Relaxed structures from a DFT study of the reaction O-InMe2* + NH3 → O-InMe(NH2)* + CH4 (co-reactant's ligand exchange; following O-H* + InMe3 → O-InMe2* + CH4; the grafted In is bonded to one O and one OH of the surface) on α-cristobalite SiO2(101) with 4.9 single silanols per nm²

They can include metastable forms and reference structures, such as a clean host or a free molecule. Learned potentials proposed many of the starting structures, and made any amorphous part.

A slab (CH20InNO64Si32), relaxed in r2SCAN+rVV10 with the first 40 atoms held:
119
Lattice="12.8567 0 0 -2.0524 12.6918 0 0 0 25" pbc="T T F"
H 7.08 2.814 6
H 3.353 5.987 6
H -0.375 9.16 6
H 8.755 12.333 6
H 1.73 0.184 6.474
H 10.859 3.357 6.474
H 7.132 6.53 6.474
H 3.405 9.703 6.474
O 5.86 1.102 7.332
O 2.133 4.275 7.332
O 11.262 7.448 7.332
O 7.535 10.621 7.332
Si 6.589 2.542 7.355
Si 2.862 5.715 7.355
Si -0.866 8.888 7.355
Si 8.264 12.061 7.355
Si 2.254 0.294 7.843
O 9.266 0.518 7.774
Si 11.383 3.467 7.843
O 5.539 3.691 7.774
Si 7.656 6.64 7.843
O 1.812 6.864 7.774
Si 3.929 9.813 7.843
O 10.942 10.037 7.774
O 0 2.816 7.898
O 9.129 5.989 7.898
O 5.402 9.162 7.898
O 1.675 12.335 7.898
Si 5.232 0.017 8.345
O 2.383 1.84 8.29
Si 1.505 3.19 8.345
O 11.512 5.013 8.29
Si 10.634 6.363 8.345
O 7.785 8.186 8.29
Si 6.907 9.536 8.345
O 4.058 11.358 8.29
O 7.806 2.577 8.414
O 4.078 5.75 8.414
O 0.351 8.923 8.414
O 9.48 12.096 8.414
Si 9.109 1.72 8.853
O 10.407 2.678 8.865
Si 5.377 4.893 8.857
O 6.681 5.848 8.863
Si 1.65 8.065 8.854
O 2.954 9.019 8.862
Si 10.777 11.236 8.852
O -0.777 12.191 8.864
O 5.228 0.643 9.839
O 1.514 3.843 9.814
O 10.652 7.005 9.824
O 6.956 10.179 9.819
O 10.547 10.651 10.338
O 8.942 1.149 10.36
O 5.192 4.342 10.365
O 1.463 7.489 10.351
O 0.074 2.177 11.246
O 9.186 5.348 11.238
O 5.458 8.517 11.204
Si 6.261 9.921 11.239
Si 4.537 0.423 11.287
Si 0.847 3.602 11.258
Si 9.974 6.765 11.261
O 1.696 11.709 11.27
O 5.241 11.14 11.542
O 3.58 1.667 11.646
O -0.184 4.806 11.581
O 8.949 7.971 11.589
Si 9.412 1.37 11.896
Si 5.646 4.554 11.908
Si 1.915 7.727 11.89
Si 11.053 10.851 11.866
O -0.348 10.206 12.062
O 10.878 0.781 12.193
O 7.12 3.95 12.168
O 3.391 7.12 12.156
O -1.677 12.419 12.227
O 9.485 2.933 12.281
O 5.769 6.125 12.288
O 2.036 9.286 12.261
O 5.734 0.411 12.406
Si 12.446 1.124 12.391
O 2.009 3.655 12.371
Si 8.669 4.321 12.386
O 11.124 6.783 12.398
Si 4.935 7.501 12.363
O 7.39 9.947 12.397
Si 1.172 10.661 12.42
Si -0.401 5.924 12.735
Si 8.725 9.09 12.74
Si 5.026 12.267 12.668
O 8.34 0.562 12.821
Si 3.312 2.788 12.803
O 0.864 6.925 12.829
O 9.987 10.091 12.829
O 4.601 3.781 12.861
O 8.915 5.012 13.845
O 5.186 8.252 13.803
O -0.121 1.78 13.852
O 1.342 11.303 13.853
H 0.809 1.77 14.138
H 6.089 8.169 14.143
H 5.072 10.538 14.115
O 4.748 11.454 14.1
O 2.927 2.145 14.218
H 9.828 4.978 14.162
O -0.745 5.196 14.153
O 8.368 8.358 14.154
H -0.319 4.349 14.33
H 8.732 7.476 14.296
H 3.633 1.632 14.768
H 5.654 1.3 15.266
In 2.738 11.512 15.316
N 4.783 0.892 15.598
H 3.379 8.962 15.801
C 3.075 9.757 16.483
H 4.73 1.15 16.578
H 2.155 9.463 16.984
H 3.856 9.921 17.224
